Relaxed surfaces of Mn3N2 (I4/mmm)

Miller indices refer to the conventional cell with roughly a = 2.9 Å, c = 12.1 Å. A slab's termination, or an adsorbate's site, needn't be the most stable one. Unless it was free, the lattice is the bulk crystal's, which may come from another functional.

A (001) slab (6 Mn and 4 N atoms), relaxed in RPBE:
10
Lattice="2.9375 0 0 0 2.9375 0 0 0 24.2995" pbc="T T F"
N 0 0 7.221
Mn 1.469 1.469 7.321
Mn 0 0 9.152
N 0 0 11.093
Mn 1.469 1.469 11.102
Mn 0 0 13.197
N 1.469 1.469 13.207
Mn 1.469 1.469 15.147
Mn 0 0 16.979
N 1.469 1.469 17.078

A (001) slab with H added as an adsorbate (1 H, 24 Mn and 16 N atoms, net moment 0.4 μB), relaxed in RPBE with the first 28 atoms held:
41
Lattice="5.875 0 0 0 5.875 0 0 0 24.2995" pbc="T T F"
N 0 0 5.971
N 2.937 0 5.971
N 0 2.937 5.971
N 2.937 2.937 5.971
Mn 1.469 1.469 6.071
Mn 4.406 1.469 6.071
Mn 1.469 4.406 6.071
Mn 4.406 4.406 6.071
Mn 0 0 7.902
Mn 2.937 0 7.902
Mn 0 2.937 7.902
Mn 2.937 2.937 7.902
N 0 0 9.843
N 2.937 0 9.843
N 0 2.937 9.843
N 2.937 2.937 9.843
Mn 1.469 1.469 9.852
Mn 4.406 1.469 9.852
Mn 1.469 4.406 9.852
Mn 4.406 4.406 9.852
Mn 0 0 11.947
Mn 2.937 0 11.947
Mn 0 2.937 11.947
Mn 2.937 2.937 11.947
N 1.469 1.469 11.957
N 4.406 1.469 11.957
N 1.469 4.406 11.957
N 4.406 4.406 11.957
Mn 1.469 1.469 13.894
Mn 4.407 1.469 13.882
Mn 1.469 4.407 13.882
Mn 4.407 4.407 13.86
Mn 2.978 2.978 15.654
Mn 5.835 2.978 15.655
Mn 2.978 5.835 15.655
Mn 5.835 5.835 15.656
N 4.406 1.469 15.812
N 1.469 4.406 15.812
N 4.407 4.407 15.788
N 1.469 1.469 15.966
H 1.47 1.47 16.997

A (001) slab (24 Mn and 16 N atoms), relaxed in RPBE with the first 28 atoms held:
40
Lattice="5.875 0 0 0 5.875 0 0 0 24.2995" pbc="T T F"
N 0 0 5.971
N 2.937 0 5.971
N 0 2.937 5.971
N 2.937 2.937 5.971
Mn 1.469 1.469 6.071
Mn 4.406 1.469 6.071
Mn 1.469 4.406 6.071
Mn 4.406 4.406 6.071
Mn 0 0 7.902
Mn 2.937 0 7.902
Mn 0 2.937 7.902
Mn 2.937 2.937 7.902
N 0 0 9.843
N 2.937 0 9.843
N 0 2.937 9.843
N 2.937 2.937 9.843
Mn 1.469 1.469 9.852
Mn 4.406 1.469 9.852
Mn 1.469 4.406 9.852
Mn 4.406 4.406 9.852
Mn 0 0 11.947
Mn 2.937 0 11.947
Mn 0 2.937 11.947
Mn 2.937 2.937 11.947
N 1.469 1.469 11.957
N 4.406 1.469 11.957
N 1.469 4.406 11.957
N 4.406 4.406 11.957
Mn 1.469 1.469 13.896
Mn 4.407 1.469 13.895
Mn 1.469 4.407 13.895
Mn 4.407 4.407 13.896
Mn 0.001 0.001 15.731
Mn 2.938 0.001 15.73
Mn 0.001 2.938 15.73
Mn 2.938 2.938 15.729
N 1.469 1.469 15.828
N 4.406 1.469 15.828
N 1.469 4.406 15.828
N 4.407 4.407 15.828
